Relaxed point defects in In2Se5 (C2/m)

Each is one defect in a periodic cell, named by the atoms that it adds and removes. Nearby atoms may have rearranged, and its site needn't be the most stable one. Unless it was free, the lattice is the bulk crystal's, which may come from another functional.

Se in place of one In atom (In15Se41, charge +1), loosely relaxed in r2SCAN+rVV10:
56
Lattice="5.1401 -7.8691 -7.621 -5.1401 -7.8691 7.621 -12.6836 0 -0.0547" pbc="T T T"
Se -7.536 -7.89 -7.58
Se -2.993 -7.839 -6.981
Se 0.715 -7.871 -4.751
In -1.947 -7.873 -4.666
In -8.236 -9.751 -4.584
In -8.251 -6.028 -4.579
Se -5.457 -9.656 -4.501
Se -5.475 -6.112 -4.492
Se -8.434 -11.845 -3.009
In -5.772 -11.834 -3.008
Se -2.175 -9.885 -2.988
In 0.532 -9.794 -2.987
Se -8.941 -7.892 -2.969
Se -2.169 -5.858 -2.981
In 0.533 -5.947 -2.986
Se -8.447 -3.929 -2.999
In -5.788 -3.945 -2.987
Se -5.772 -7.892 -2.632
Se -4.234 -7.886 -1.016
Se -4.595 -11.949 -0.764
Se -11.053 -9.84 -0.757
Se -11.037 -5.918 -0.768
Se -10.937 -13.7 -0.696
Se -4.598 -3.765 -0.749
Se -10.934 -2.019 -0.71
Se -6.354 -13.885 -0.067
Se -6.314 -10.019 -0.09
Se -6.351 -5.795 -0.067
Se -12.644 -3.941 -0.052
Se -6.313 -1.904 -0.092
Se -12.653 -11.831 -0.044
Se -0.092 -7.886 0
Se -7.972 -11.633 0.635
Se -7.902 -7.861 0.596
Se -7.967 -4.126 0.646
Se -1.661 -13.83 0.735
Se -1.775 -9.844 0.686
Se -1.761 -5.871 0.681
Se -1.651 -1.927 0.726
In -13.274 -9.871 2.857
Se -10.563 -9.899 2.864
In -6.829 -7.873 2.912
In -13.263 -5.919 2.856
Se -10.548 -5.884 2.855
In -6.873 -11.793 2.95
Se -4.202 -11.813 2.958
Se -4.146 -7.868 2.992
In -6.872 -3.962 2.958
Se -4.201 -3.934 2.97
In -10.876 -7.885 4.518
Se -7.207 -9.814 4.641
Se -13.543 -7.888 4.578
In -4.504 -9.849 4.695
Se -7.211 -5.94 4.651
In -4.508 -5.901 4.708
Se -9.844 -7.879 6.884

Se in place of one In atom (In15Se41, charge -1), loosely relaxed in r2SCAN+rVV10:
56
Lattice="5.1401 -7.8691 -7.621 -5.1401 -7.8691 7.621 -12.6836 0 -0.0547" pbc="T T T"
Se 5.118 -7.878 -7.595
Se -2.947 -7.804 -6.886
Se -5.483 -9.947 -4.97
Se 0.57 -7.855 -4.766
Se -5.54 -5.93 -4.717
In -8.127 -9.758 -4.639
In -8.246 -6.07 -4.557
In -2.214 -7.85 -4.417
Se -5.125 -7.914 -3.251
In -5.708 -11.782 -3.101
Se -8.39 -11.838 -3.019
In 0.613 -9.756 -3.015
Se -8.815 -7.958 -2.971
In 0.567 -5.934 -3.031
Se -8.5 -3.959 -2.968
Se -2.082 -9.944 -2.854
Se -2.113 -5.736 -2.868
In -5.838 -3.989 -2.914
Se -4.618 -11.831 -0.813
Se -11.004 -9.884 -0.766
Se -10.986 -5.917 -0.812
Se -10.95 -1.967 -0.785
Se -10.95 -13.741 -0.745
Se -4.562 -7.761 -0.705
Se -4.666 -3.878 -0.688
Se -6.236 -9.696 -0.122
Se -12.646 -3.922 -0.092
Se -6.356 -13.71 -0.029
Se -12.653 -11.835 -0.03
Se -0.008 -7.885 -0.008
Se -6.312 -5.908 -0.049
Se -6.427 -1.888 0.037
Se -8.005 -11.731 0.64
Se -7.998 -7.898 0.622
Se -1.708 -9.837 0.711
Se -1.68 -5.887 0.682
Se -8.078 -3.948 0.723
Se -1.666 -1.967 0.709
Se -1.684 -13.81 0.757
In -6.903 -11.772 2.908
Se -4.214 -11.791 2.916
In -13.276 -9.89 2.92
In -6.882 -7.846 2.901
Se -4.197 -7.845 2.94
Se -10.528 -5.98 2.897
In -13.214 -5.912 2.88
In -6.869 -3.919 2.935
Se -4.185 -3.914 2.946
Se -10.587 -9.913 2.962
Se -7.228 -9.798 4.624
In -4.548 -9.83 4.639
Se -13.587 -7.88 4.597
In -10.906 -7.904 4.65
Se -7.209 -5.91 4.636
In -4.525 -5.884 4.663
Se -9.81 -7.887 6.926

Se in place of one In atom (In15Se41, charge -3), loosely relaxed in r2SCAN+rVV10:
56
Lattice="5.1401 -7.8691 -7.621 -5.1401 -7.8691 7.621 -12.6836 0 -0.0547" pbc="T T T"
Se 4.705 -7.852 -7.477
Se -3.074 -7.866 -6.763
Se -5.684 -5.895 -5.183
Se -5.326 -9.95 -4.975
Se 0.796 -7.81 -5.024
In -7.927 -9.685 -4.586
In -8.218 -6.079 -4.599
In -3.293 -7.812 -4.168
In 0.623 -9.575 -3.252
In 0.609 -6.016 -3.259
In -5.572 -11.786 -3.171
In -5.651 -4.332 -3.122
Se -8.259 -11.768 -2.959
Se -8.755 -7.931 -2.923
Se -2 -5.76 -2.918
Se -8.34 -4.029 -2.902
Se -2.036 -9.777 -2.844
Se -5.205 -7.245 -2.482
Se -10.944 -9.863 -1.012
Se -10.943 -5.872 -1.011
Se -10.863 -13.615 -0.923
Se -4.509 -11.831 -0.849
Se -4.541 -3.851 -0.849
Se -10.862 -2.09 -0.825
Se -12.301 -11.74 -0.351
Se -4.405 -8.073 -0.425
Se -12.288 -3.985 -0.308
Se -5.875 -1.995 -0.242
Se -5.821 -9.964 -0.13
Se -0.352 -7.89 0.161
Se -6.798 -5.871 0.221
Se -6.868 -13.878 0.285
Se -8.13 -7.812 0.737
Se -1.797 -13.831 0.75
Se -8.237 -11.94 0.787
Se -1.758 -6.006 0.819
Se -8.234 -4.04 0.792
Se -1.715 -9.781 0.861
Se -1.683 -1.925 0.862
Se -10.58 -6.022 2.848
Se -4.287 -3.875 2.832
In -6.873 -11.766 2.909
Se -4.182 -11.718 2.859
Se -4.265 -7.82 2.945
In -13.154 -9.988 3.003
Se -10.497 -9.936 2.952
In -6.95 -7.842 2.975
In -13.239 -5.891 2.997
In -6.966 -3.741 2.966
In -4.516 -9.803 4.636
In -10.857 -7.942 4.607
Se -7.258 -5.821 4.629
In -4.575 -5.797 4.58
Se -7.187 -9.818 4.67
Se -13.547 -7.935 4.652
Se -9.656 -7.938 6.833

Se in place of one In atom (In15Se41, charge -2, atomic moments summing to 0.6 μB), loosely relaxed in r2SCAN+rVV10:
56
Lattice="5.1401 -7.8691 -7.621 -5.1401 -7.8691 7.621 -12.6836 0 -0.0547" pbc="T T T"
Se 4.651 -7.846 -7.437
Se -3.075 -7.837 -6.724
Se -5.439 -9.906 -5.041
Se -5.635 -5.895 -5.017
Se 0.459 -7.844 -4.908
In -8.038 -9.687 -4.614
In -8.212 -6 -4.577
In -2.596 -7.841 -4.178
In -5.623 -11.707 -3.177
In 0.673 -9.69 -3.17
In 0.632 -6.011 -3.145
In -5.704 -4.111 -3.147
Se -8.818 -7.891 -2.966
Se -8.305 -11.733 -2.931
Se -5.036 -7.727 -2.899
Se -8.379 -3.934 -2.909
Se -1.979 -9.977 -2.784
Se -2.013 -5.689 -2.778
Se -10.878 -13.65 -0.867
Se -4.547 -11.799 -0.862
Se -10.916 -9.897 -0.929
Se -10.943 -5.829 -0.916
Se -4.536 -3.855 -0.889
Se -10.898 -2.06 -0.839
Se -4.361 -8.065 -0.636
Se -12.286 -11.767 -0.262
Se -12.318 -3.932 -0.268
Se -5.836 -9.895 -0.175
Se -5.896 -1.99 -0.228
Se -6.759 -5.926 0.129
Se -6.86 -13.861 0.245
Se -0.368 -7.87 0.18
Se -8.12 -7.833 0.692
Se -8.172 -4.071 0.743
Se -1.848 -13.828 0.809
Se -8.207 -11.918 0.782
Se -1.743 -9.775 0.829
Se -1.78 -6.001 0.833
Se -1.783 -1.913 0.838
In -6.892 -11.781 2.934
Se -4.202 -11.79 2.864
Se -10.543 -9.815 2.925
In -6.955 -7.876 2.943
Se -4.267 -7.844 2.89
Se -10.58 -5.955 2.865
Se -4.205 -3.94 2.861
In -6.89 -3.849 2.921
In -13.216 -9.877 2.993
In -13.246 -5.827 2.998
In -4.518 -9.824 4.591
In -10.882 -7.848 4.638
Se -7.243 -5.869 4.616
In -4.558 -5.883 4.607
Se -7.195 -9.823 4.666
Se -13.573 -7.865 4.671
Se -9.663 -7.951 6.848
